Relaxed structures: Pnma HfSi(001) on P21/c HfO2(10-1)

4 cells of HfSi(001) on 3 of HfO2(10-1), with [100] along [101]; the film is strained by +3.1% and −2.2% in the plane and −0.1% along its normal. The learned potential PET-MAD placed the film on the substrate, for up to three pairs of terminations. DFT then relaxed up to 6 Å on each side of the interface, with the rest of the substrate held and the rest of the film rigid, and the same atoms of each slab alone.

The interface (100 Hf, 120 O and 40 Si atoms), relaxed in r2SCAN+rVV10:
260
Lattice="0 6.7011 0 -15.5113 0 0 0 0 46.08" pbc="T T F"
O -10.751 5.865 6.658
O -5.58 5.865 6.658
O -0.41 5.865 6.658
Hf -10.513 0.942 7.595
Hf -5.342 0.942 7.595
Hf -0.172 0.942 7.595
O -11.565 2.889 7.565
O -6.394 2.889 7.565
O -1.224 2.889 7.565
O -14.281 2.549 7.779
O -9.11 2.549 7.779
O -3.94 2.549 7.779
Hf -15.421 4.399 7.973
Hf -10.25 4.399 7.973
Hf -5.08 4.399 7.973
O -14.543 6.367 8.617
O -9.373 6.367 8.617
O -4.202 6.367 8.617
O -12.014 0.722 8.825
O -6.844 0.722 8.825
O -1.673 0.722 8.825
Hf -12.768 2.687 9.264
Hf -7.597 2.687 9.264
Hf -2.427 2.687 9.264
O -11.66 4.677 9.468
O -6.49 4.677 9.468
O -1.319 4.677 9.468
O -14.179 4.205 9.806
O -9.009 4.205 9.806
O -3.838 4.205 9.806
Hf -13.133 6.146 10.018
Hf -7.963 6.146 10.018
Hf -2.792 6.146 10.018
O -13.798 1.393 10.546
O -8.628 1.393 10.546
O -3.457 1.393 10.546
O -11.219 2.514 10.739
O -6.049 2.514 10.739
O -0.878 2.514 10.739
Hf -10.558 4.398 11.382
Hf -5.387 4.398 11.382
Hf -0.217 4.398 11.382
O -11.582 6.389 11.535
O -6.411 6.389 11.535
O -1.241 6.389 11.535
O -14.257 5.922 11.804
O -9.086 5.922 11.804
O -3.916 5.922 11.804
Hf -15.302 1.22 11.91
Hf -10.132 1.22 11.91
Hf -4.961 1.22 11.91
O -14.664 3.136 12.575
O -9.493 3.136 12.575
O -4.323 3.136 12.575
O -12.078 4.235 12.737
O -6.908 4.235 12.737
O -1.737 4.235 12.737
Hf -12.712 6.173 13.372
Hf -7.542 6.173 13.372
Hf -2.371 6.173 13.372
O -11.675 1.446 13.512
O -6.504 1.446 13.512
O -1.334 1.446 13.512
O -14.178 0.967 13.774
O -9.007 0.967 13.774
O -3.837 0.967 13.774
Hf -13.14 2.941 13.914
Hf -7.97 2.941 13.914
Hf -2.799 2.941 13.914
O -13.774 4.879 14.549
O -8.604 4.879 14.549
O -3.433 4.879 14.549
O -11.189 5.977 14.712
O -6.018 5.977 14.712
O -0.848 5.977 14.712
Hf -10.555 1.214 15.346
Hf -5.385 1.214 15.346
Hf -0.214 1.214 15.346
O -11.592 3.188 15.486
O -6.422 3.188 15.486
O -1.252 3.188 15.486
O -14.26 2.709 15.749
O -9.089 2.709 15.749
O -3.919 2.709 15.749
Hf -15.297 4.683 15.889
Hf -10.127 4.683 15.889
Hf -4.956 4.683 15.889
O -14.664 6.621 16.523
O -9.493 6.621 16.523
O -4.323 6.621 16.523
O -12.078 1.018 16.686
O -6.908 1.018 16.686
O -1.737 1.018 16.686
Hf -12.712 2.956 17.32
Hf -7.542 2.956 17.32
Hf -2.371 2.956 17.32
O -11.675 4.93 17.461
O -6.504 4.93 17.461
O -1.334 4.93 17.461
O -14.178 4.452 17.723
O -9.007 4.452 17.723
O -3.837 4.452 17.723
Hf -13.14 6.426 17.863
Hf -7.97 6.426 17.863
Hf -2.799 6.426 17.863
O -13.774 1.662 18.498
O -8.604 1.662 18.498
O -3.433 1.662 18.498
O -11.189 2.761 18.661
O -6.018 2.761 18.661
O -0.848 2.761 18.661
Hf -10.555 4.698 19.295
Hf -5.385 4.698 19.295
Hf -0.214 4.698 19.295
O -11.592 6.673 19.435
O -6.422 6.673 19.435
O -1.252 6.673 19.435
O -14.26 6.194 19.698
O -9.089 6.194 19.698
O -3.919 6.194 19.698
Hf -15.297 1.467 19.838
Hf -10.127 1.467 19.838
Hf -4.956 1.467 19.838
O -14.664 3.404 20.472
O -9.493 3.404 20.472
O -4.323 3.404 20.472
O -12.078 4.503 20.635
O -6.908 4.503 20.635
O -1.737 4.503 20.635
Hf -12.718 6.438 21.27
Hf -7.545 6.437 21.285
Hf -2.381 6.422 21.298
O -11.703 1.709 21.369
O -6.503 1.682 21.44
O -1.347 1.705 21.426
O -14.198 1.234 21.679
O -3.859 1.213 21.696
O -9.013 1.257 21.681
Hf -13.143 3.222 21.785
Hf -7.969 3.226 21.819
Hf -2.819 3.203 21.829
O -13.789 5.144 22.442
O -8.633 5.148 22.411
O -3.442 5.114 22.493
O -11.227 6.279 22.635
O -0.904 6.257 22.715
O -6.118 6.219 22.753
Hf -10.582 1.53 23.194
Hf -5.415 1.442 23.303
Hf -0.198 1.485 23.252
O -11.522 3.473 23.254
O -6.458 3.434 23.359
O -1.202 3.465 23.404
O -3.92 2.911 23.696
O -14.228 2.979 23.669
O -9.071 3.028 23.723
Hf -10.105 5.017 23.843
Hf -4.993 4.866 23.88
Hf -15.246 4.997 23.876
O -9.497 0.262 24.322
O -14.581 0.261 24.406
O -4.356 0.137 24.462
O -1.719 1.319 24.662
O -12.009 1.391 24.676
O -6.824 1.367 24.834
Hf -12.687 3.342 25.067
Hf -2.255 3.248 25.218
O -11.638 5.103 25.241
Hf -7.617 3.295 25.253
O -1.218 5.086 25.467
Hf -2.697 6.494 25.542
O -6.146 4.608 25.646
O -3.726 4.612 25.63
O -14.063 4.763 25.568
O -8.869 4.909 25.687
Hf -13.011 6.632 25.71
Hf -8.237 0.35 25.873
O -8.726 2.166 26.536
O -12.748 2.804 26.944
O -1.352 2.898 26.92
Hf -5.107 4.878 27.51
Hf -1.123 4.823 27.844
Si -10.968 6.691 27.833
Si -14.758 0.093 27.864
Hf -12.918 4.686 27.95
Hf -9.02 4.914 27.916
Si -3.177 0.038 27.988
Si -6.962 6.648 28.101
Hf -1.238 1.661 28.847
Hf -8.964 1.53 28.897
Hf -12.818 1.609 28.886
Si -6.993 3.457 28.944
Si -3.25 3.514 29.041
Hf -5.099 1.508 29.114
Si -14.818 3.444 29.234
Si -10.845 3.44 29.168
Si -12.842 3.983 30.537
Si -8.961 3.981 30.519
Si -5.111 4.032 30.46
Si -1.249 4.007 30.496
Hf -7.062 5.843 30.545
Hf -14.796 5.903 30.468
Hf -10.903 5.887 30.472
Hf -3.153 5.897 30.501
Si -12.859 0.699 31.581
Si -8.977 0.686 31.602
Si -5.1 0.665 31.646
Si -1.23 0.713 31.566
Hf -10.899 2.545 31.739
Hf -7.019 2.543 31.681
Hf -14.813 2.561 31.75
Hf -3.195 2.572 31.699
Si -14.796 0.106 33.11
Si -10.918 0.106 33.11
Si -7.04 0.106 33.11
Si -3.163 0.106 33.11
Hf -12.857 4.917 33.053
Hf -8.979 4.917 33.053
Hf -5.101 4.917 33.053
Hf -1.223 4.917 33.053
Hf -12.857 1.566 34.326
Hf -8.979 1.566 34.326
Hf -5.101 1.566 34.326
Hf -1.224 1.566 34.326
Si -14.796 3.456 34.269
Si -10.918 3.456 34.269
Si -7.04 3.456 34.269
Si -3.163 3.456 34.269
Si -12.857 4.022 35.695
Si -8.979 4.022 35.695
Si -5.101 4.022 35.695
Si -1.223 4.022 35.695
Hf -14.795 5.908 35.672
Hf -10.917 5.908 35.672
Hf -7.04 5.908 35.672
Hf -3.162 5.908 35.672
Si -12.857 0.654 36.878
Si -8.979 0.654 36.878
Si -5.101 0.654 36.878
Si -1.223 0.654 36.878
Hf -14.796 2.543 36.887
Hf -10.918 2.543 36.887
Hf -7.04 2.543 36.887
Hf -3.163 2.543 36.887
Hf -12.857 4.88 38.259
Hf -8.979 4.88 38.259
Hf -5.101 4.88 38.259
Hf -1.224 4.88 38.259
Si -14.795 0.066 38.46
Si -10.917 0.066 38.46
Si -7.039 0.066 38.46
Si -3.161 0.066 38.46
Hf -12.858 1.73 39.374
Hf -8.98 1.73 39.374
Hf -5.103 1.73 39.374
Hf -1.225 1.73 39.374
Si -14.795 3.488 39.474
Si -10.917 3.488 39.474
Si -7.039 3.488 39.474
Si -3.161 3.488 39.474

The strained slab of Pnma HfSi(001) alone (40 Hf and 40 Si atoms), relaxed in r2SCAN+rVV10:
80
Lattice="0 6.7011 0 -15.5113 0 0 0 0 25.6" pbc="T T F"
Si -14.926 0.137 6.97
Si -11.048 0.137 6.97
Si -7.17 0.137 6.97
Si -3.292 0.137 6.97
Hf -12.987 5.086 7.095
Hf -9.109 5.086 7.095
Hf -5.231 5.086 7.095
Hf -1.353 5.086 7.095
Si -14.926 3.438 8.011
Si -11.048 3.438 8.011
Si -7.17 3.438 8.011
Si -3.292 3.438 8.011
Hf -12.987 1.508 8.232
Hf -9.109 1.508 8.232
Hf -5.231 1.508 8.232
Hf -1.353 1.508 8.232
Si -12.987 3.996 9.598
Si -9.109 3.996 9.598
Si -5.231 3.996 9.598
Si -1.353 3.996 9.598
Hf -14.926 5.878 9.598
Hf -11.048 5.878 9.598
Hf -7.17 5.878 9.598
Hf -3.292 5.878 9.598
Si -12.987 0.665 10.779
Si -9.109 0.665 10.779
Si -5.231 0.665 10.779
Si -1.353 0.665 10.779
Hf -14.926 2.549 10.792
Hf -11.048 2.549 10.792
Hf -7.17 2.549 10.792
Hf -3.292 2.549 10.792
Si -14.926 0.09 12.222
Si -11.048 0.09 12.222
Si -7.17 0.09 12.222
Si -3.292 0.09 12.222
Hf -12.987 4.901 12.164
Hf -9.109 4.901 12.164
Hf -5.231 4.901 12.164
Hf -1.353 4.901 12.164
Hf -12.987 1.55 13.438
Hf -9.109 1.55 13.438
Hf -5.231 1.55 13.438
Hf -1.353 1.55 13.438
Si -14.926 3.441 13.38
Si -11.048 3.441 13.38
Si -7.17 3.441 13.38
Si -3.292 3.441 13.38
Si -12.986 4.007 14.806
Si -9.109 4.007 14.806
Si -5.231 4.007 14.806
Si -1.353 4.007 14.806
Hf -14.925 5.892 14.783
Hf -11.047 5.892 14.783
Hf -7.169 5.892 14.783
Hf -3.291 5.892 14.783
Si -12.986 0.639 15.989
Si -9.109 0.639 15.989
Si -5.231 0.639 15.989
Si -1.353 0.639 15.989
Hf -14.926 2.527 15.998
Hf -11.048 2.527 15.998
Hf -7.17 2.527 15.998
Hf -3.292 2.527 15.998
Hf -12.987 4.865 17.371
Hf -9.109 4.865 17.371
Hf -5.231 4.865 17.371
Hf -1.353 4.865 17.371
Si -14.924 0.051 17.572
Si -11.047 0.051 17.572
Si -7.169 0.051 17.572
Si -3.291 0.051 17.572
Hf -12.988 1.714 18.485
Hf -9.11 1.714 18.485
Hf -5.232 1.714 18.485
Hf -1.354 1.714 18.485
Si -14.924 3.472 18.586
Si -11.047 3.472 18.586
Si -7.169 3.472 18.586
Si -3.291 3.472 18.586
